Relaxed crystal structures

TaNb2Te5 (P63/mmc), relaxed in r2SCAN+rVV10:
{"group": "P6_3/mmc", "cell": {"a": 3.672, "c": 35.433}, "sites": [["Ta", "2a", 0, 0, 0], ["Nb", "4e", 0, 1, 0.6982], ["Te", "2c", "1/3", "2/3", 0.25], ["Te", "4f", "2/3", "1/3", 0.051], ["Te", "4f", "1/3", "2/3", 0.1468]]}

TaNb2Te5 (C2/m), relaxed in r2SCAN+rVV10:
{"group": "C2/m", "cell": {"a": 14.49, "b": 3.545, "c": 17.418, "beta": 108.1}, "sites": [["Nb", "4i", 0.0154, 0, 0.0892], ["Ta", "4i", 0.5361, 0, 0.2426], ["Nb", "4i", 0.1489, 0, 0.384], ["Te", "4i", 0.6233, 0, 0.0178], ["Te", "4i", 0.1783, 0, 0.2292], ["Te", "4i", 0.8848, 0, 0.1783], ["Te", "4i", 0.5031, 0, 0.39], ["Te", "4i", 0.8084, 0, 0.4408]]}

TaNb2Te5 (C2/m), relaxed in r2SCAN+rVV10:
{"group": "C2/m", "cell": {"a": 15.238, "b": 3.657, "c": 14.868, "beta": 91.7}, "sites": [["Nb", "2a", 0, 0, 0], ["Nb", "2c", 0, 0, 0.5], ["Nb", "4i", 0.429, 0, 0.8262], ["Ta", "4i", 0.7875, 0, 0.5704], ["Te", "4i", 0.0629, 0, 0.8207], ["Te", "4i", 0.642, 0, 1.0122], ["Te", "4i", 0.4282, 0, 0.6241], ["Te", "4i", 0.2059, 0, 0.2308], ["Te", "4i", 0.8441, 0, 0.3952]]}

TaNb2Te5 (C2/m), relaxed in r2SCAN+rVV10:
{"group": "C2/m", "cell": {"a": 18.305, "b": 3.665, "c": 14.029, "beta": 117.65}, "sites": [["Nb", "4i", 0.7012, 0, 0.028], ["Nb", "4i", 0.4847, 0, 0.2185], ["Ta", "4i", 0.1349, 0, 0.3652], ["Te", "4i", 0.3086, 0, 0.1759], ["Te", "4i", 0.9319, 0, 0.0462], ["Te", "4i", 0.6382, 0, 0.2187], ["Te", "4i", -0.013, 0, 0.3687], ["Te", "4i", 0.6855, 0, 0.5401]]}

TaNb2Te5 (C2/m), relaxed in r2SCAN+rVV10:
{"group": "C2/m", "cell": {"a": 14.343, "b": 3.598, "c": 17.755, "beta": 109.67}, "sites": [["Nb", "4i", 0.0494, 0, 0.084], ["Nb", "4i", 0.662, 0, 0.2746], ["Ta", "4i", 0.259, 0, 0.4332], ["Te", "4i", 0.3858, 0, 0.015], ["Te", "4i", 1.0006, 0, 0.2204], ["Te", "4i", 0.2411, 0, 0.1883], ["Te", "4i", 0.6039, 0, 0.4115], ["Te", "4i", 0.8638, 0, 0.3753]]}

TaNb2Te5 (C2/m), relaxed in r2SCAN+rVV10:
{"group": "C2/m", "cell": {"a": 20.313, "b": 3.563, "c": 36.246, "beta": 102.33}, "sites": [["Nb", "4i", 0.0705, 0, 0.9953], ["Ta", "4i", 0.6897, 0, 0.9858], ["Te", "4i", 0.5281, 0, 0.0485], ["Te", "4i", 0.1942, 0, 0.0456], ["Te", "4i", 0.125, 0, 0.931], ["Nb", "4i", 0.6334, 0, 0.2013], ["Nb", "4i", 0.4917, 0, 0.2106], ["Ta", "4i", 0.2528, 0, 0.1928], ["Ta", "4i", 0.8727, 0, 0.2198], ["Te", "4i", 0.0904, 0, 0.254], ["Te", "4i", 0.0347, 0, 0.1575], ["Te", "4i", 0.7567, 0, 0.2526], ["Te", "4i", 0.3681, 0, 0.16], ["Te", "4i", 0.6888, 0, 0.1376], ["Te", "4i", 0.4375, 0, 0.2749], ["Nb", "4i", 0.799, 0, 0.4052], ["Nb", "4i", 0.4409, 0, 0.4076], ["Nb", "4i", 0.1547, 0, 0.4038], ["Te", "4i", 0.9224, 0, 0.4619], ["Te", "4i", 0.673, 0, 0.3493], ["Te", "4i", 0.2659, 0, 0.4591], ["Te", "4i", 0.3307, 0, 0.3509], ["Te", "4i", 0.5872, 0, 0.4447], ["Te", "4i", 0.0079, 0, 0.366]]}

TaNb2Te5 (C2/m), relaxed in r2SCAN+rVV10:
{"group": "C2/m", "cell": {"a": 14.646, "b": 3.568, "c": 65.55, "beta": 95.25}, "sites": [["Nb", "4i", 0.2725, 0, 0.0562], ["Nb", "4i", 0.2593, 0, 0.1016], ["Nb", "4i", 0.8027, 0, 0.214], ["Nb", "4i", 0.7886, 0, 0.2593], ["Nb", "4i", 0.8492, 0, 0.3337], ["Nb", "4i", 0.4958, 0, 0.3919], ["Nb", "4i", 0.0843, 0, 0.4317], ["Nb", "4i", 0.6739, 0, 0.4711], ["Ta", "4i", 0.7881, 0, 0.0175], ["Ta", "4i", 0.7435, 0, 0.1404], ["Ta", "4i", 0.3189, 0, 0.1753], ["Ta", "4i", 0.2726, 0, 0.2984], ["Te", "4i", 0.8834, 0, 0.0831], ["Te", "4i", 0.6485, 0, 0.0748], ["Te", "4i", 0.3867, 0, 0.1359], ["Te", "4i", 0.145, 0, 0.022], ["Te", "4i", 0.1089, 0, 0.1248], ["Te", "4i", 0.4227, 0, 0.033], ["Te", "4i", 0.4132, 0, 0.241], ["Te", "4i", 0.1784, 0, 0.2326], ["Te", "4i", 0.9155, 0, 0.2941], ["Te", "4i", 0.6755, 0, 0.1797], ["Te", "4i", 0.6386, 0, 0.2827], ["Te", "4i", 0.9534, 0, 0.1909], ["Te", "4i", 0.2044, 0, 0.3363], ["Te", "4i", 0.4923, 0, 0.3473], ["Te", "4i", 0.8519, 0, 0.3784], ["Te", "4i", 0.1364, 0, 0.3903], ["Te", "4i", 0.0334, 0, 0.4731], ["Te", "4i", 0.7334, 0, 0.4338], ["Te", "4i", 0.4354, 0, 0.4292], ["Te", "4i", 0.3178, 0, 0.4842]]}

TaNb2Te5 (C2221), relaxed in r2SCAN+rVV10:
{"group": "C222_1", "cell": {"a": 18.574, "b": 6.446, "c": 13.922}, "sites": [["Nb", "4a", 0.2008, 0, 0], ["Nb", "4b", 0, 0.0105, 0.25], ["Ta", "8c", 0.1974, -0.0046, 0.2479], ["Nb", "8c", 0.4051, 0.9989, 0.2504], ["Te", "8c", 0.1999, 0.3414, 0.1241], ["Te", "8c", 0.4002, 0.333, 0.1213], ["Te", "8c", -0.0002, 0.332, 0.1163], ["Te", "8c", 0.5962, 0.3301, 0.1203], ["Te", "8c", 0.803, 0.3299, 0.1243]]}

TaNb2Te5 (C2/m), no spin, relaxed in r2SCAN+rVV10:
{"group": "C2/m", "cell": {"a": 14.69, "b": 3.56, "c": 65.489, "beta": 95.04}, "sites": [["Ta", "4i", 0.2736, 0, 0.0562], ["Ta", "4i", 0.2601, 0, 0.1017], ["Ta", "4i", 0.8058, 0, 0.2142], ["Ta", "4i", 0.791, 0, 0.2596], ["Nb", "4i", 0.8508, 0, 0.3338], ["Nb", "4i", 0.4972, 0, 0.3918], ["Nb", "4i", 0.0852, 0, 0.4318], ["Nb", "4i", 0.6742, 0, 0.4711], ["Nb", "4i", 0.7894, 0, 0.0176], ["Nb", "4i", 0.744, 0, 0.1403], ["Nb", "4i", 0.3224, 0, 0.1756], ["Nb", "4i", 0.2751, 0, 0.2983], ["Te", "4i", 0.8839, 0, 0.0831], ["Te", "4i", 0.6499, 0, 0.0748], ["Te", "4i", 0.387, 0, 0.1356], ["Te", "4i", 0.1465, 0, 0.0224], ["Te", "4i", 0.1094, 0, 0.1244], ["Te", "4i", 0.4242, 0, 0.0335], ["Te", "4i", 0.4154, 0, 0.2413], ["Te", "4i", 0.1817, 0, 0.2327], ["Te", "4i", 0.918, 0, 0.294], ["Te", "4i", 0.6792, 0, 0.1803], ["Te", "4i", 0.6405, 0, 0.2824], ["Te", "4i", 0.957, 0, 0.1916], ["Te", "4i", 0.2069, 0, 0.3365], ["Te", "4i", 0.4938, 0, 0.3473], ["Te", "4i", 0.8535, 0, 0.3785], ["Te", "4i", 0.1375, 0, 0.3902], ["Te", "4i", 0.0339, 0, 0.4732], ["Te", "4i", 0.7341, 0, 0.4337], ["Te", "4i", 0.4365, 0, 0.4292], ["Te", "4i", 0.3178, 0, 0.4841]]}

TaNb2Te5 (C2/m), relaxed in r2SCAN+rVV10:
{"group": "C2/m", "cell": {"a": 14.746, "b": 3.576, "c": 81.725, "beta": 97.72}, "sites": [["Nb", "4i", 0.998, 0, 0.0183], ["Nb", "4i", 0.5659, 0, 0.1089], ["Nb", "4i", 0.5617, 0, 0.1454], ["Nb", "4i", 0.1272, 0, 0.2361], ["Nb", "4i", 0.1186, 0, 0.272], ["Nb", "4i", 0.2117, 0, 0.3352], ["Nb", "4i", 0.8102, 0, 0.3669], ["Nb", "4i", 0.4739, 0, 0.4134], ["Nb", "4i", 0.0711, 0, 0.4451], ["Nb", "4i", 0.6683, 0, 0.4768], ["Ta", "4i", 0.4906, 0, 0.0495], ["Ta", "4i", 0.0733, 0, 0.0777], ["Ta", "4i", 0.0545, 0, 0.1766], ["Ta", "4i", 0.636, 0, 0.2047], ["Ta", "4i", 0.6148, 0, 0.3042], ["Te", "4i", 0.6175, 0, 0.0033], ["Te", "4i", 0.1318, 0, 0.0458], ["Te", "4i", 0.8536, 0, 0.0371], ["Te", "4i", 0.1812, 0, 0.1305], ["Te", "4i", 0.9464, 0, 0.1238], ["Te", "4i", 0.6956, 0, 0.173], ["Te", "4i", 0.4321, 0, 0.0813], ["Te", "4i", 0.4174, 0, 0.1643], ["Te", "4i", 0.7103, 0, 0.09], ["Te", "4i", 0.7411, 0, 0.2581], ["Te", "4i", 0.5052, 0, 0.2508], ["Te", "4i", 0.2539, 0, 0.3006], ["Te", "4i", 0.9946, 0, 0.2084], ["Te", "4i", 0.9788, 0, 0.292], ["Te", "4i", 0.2721, 0, 0.2175], ["Te", "4i", 0.5626, 0, 0.3341], ["Te", "4i", 0.8608, 0, 0.3367], ["Te", "4i", 0.1714, 0, 0.3687], ["Te", "4i", 0.4559, 0, 0.3774], ["Te", "4i", 0.8283, 0, 0.4029], ["Te", "4i", 0.1127, 0, 0.4116], ["Te", "4i", 0.0295, 0, 0.4786], ["Te", "4i", 0.7195, 0, 0.4466], ["Te", "4i", 0.4226, 0, 0.4435], ["Te", "4i", 0.314, 0, 0.4872]]}

Nb3Te5 (C2/m), relaxed in r2SCAN+rVV10:
{"group": "C2/m", "cell": {"a": 15.236, "b": 3.666, "c": 14.87, "beta": 91.21}, "sites": [["Nb", "2a", 0, 0, 0], ["Nb", "2c", 0, 0, 0.5], ["Nb", "4i", 0.4286, 0, 0.8267], ["Nb", "4i", 0.7874, 0, 0.572], ["Te", "4i", 0.0624, 0, 0.8199], ["Te", "4i", 0.6418, 0, 1.0108], ["Te", "4i", 0.4289, 0, 0.6247], ["Te", "4i", 0.2061, 0, 0.2289], ["Te", "4i", 0.8444, 0, 0.3963]]}

TaNb2Te5 (C2/m), relaxed in rev-vdW-DF2:
{"group": "C2/m", "cell": {"a": 14.495, "b": 3.512, "c": 17.389, "beta": 108.23}, "sites": [["Nb", "4i", 0.0155, 0, 0.0894], ["Ta", "4i", 0.5366, 0, 0.2426], ["Nb", "4i", 0.1478, 0, 0.3835], ["Te", "4i", 0.6249, 0, 0.0182], ["Te", "4i", 0.1811, 0, 0.2297], ["Te", "4i", 0.8826, 0, 0.1777], ["Te", "4i", 0.5001, 0, 0.39], ["Te", "4i", 0.8089, 0, 0.4405]]}

TaNb2Te5 (C2/m), relaxed in rev-vdW-DF2:
{"group": "C2/m", "cell": {"a": 15.384, "b": 3.587, "c": 14.819, "beta": 91.57}, "sites": [["Nb", "2a", 0, 0, 0], ["Nb", "2c", 0, 0, 0.5], ["Nb", "4i", 0.4289, 0, 0.8268], ["Ta", "4i", 0.7869, 0, 0.5706], ["Te", "4i", 0.0642, 0, 0.8197], ["Te", "4i", 0.6434, 0, 0.0109], ["Te", "4i", 0.4292, 0, 0.6254], ["Te", "4i", 0.2074, 0, 0.2298], ["Te", "4i", 0.8468, 0, 0.3954]]}

TaNb2Te5 (Pnma), relaxed in r2SCAN+rVV10:
{"group": "Pnma", "cell": {"a": 24.159, "b": 3.534, "c": 9.721}, "sites": [["Ta", "4c", 0.0418, 0.25, 0.0675], ["Nb", "4c", 0.2491, 0.25, 0.5936], ["Nb", "4c", 0.3208, 0.25, 0.8534], ["Te", "4c", 0.1364, 0.25, 0.5464], ["Te", "4c", 0.1596, 0.25, 0.1226], ["Te", "4c", 0.2762, 0.25, 0.3134], ["Te", "4c", 0.4316, 0.25, 0.3563], ["Te", "4c", 0.444, 0.25, 0.7988]]}
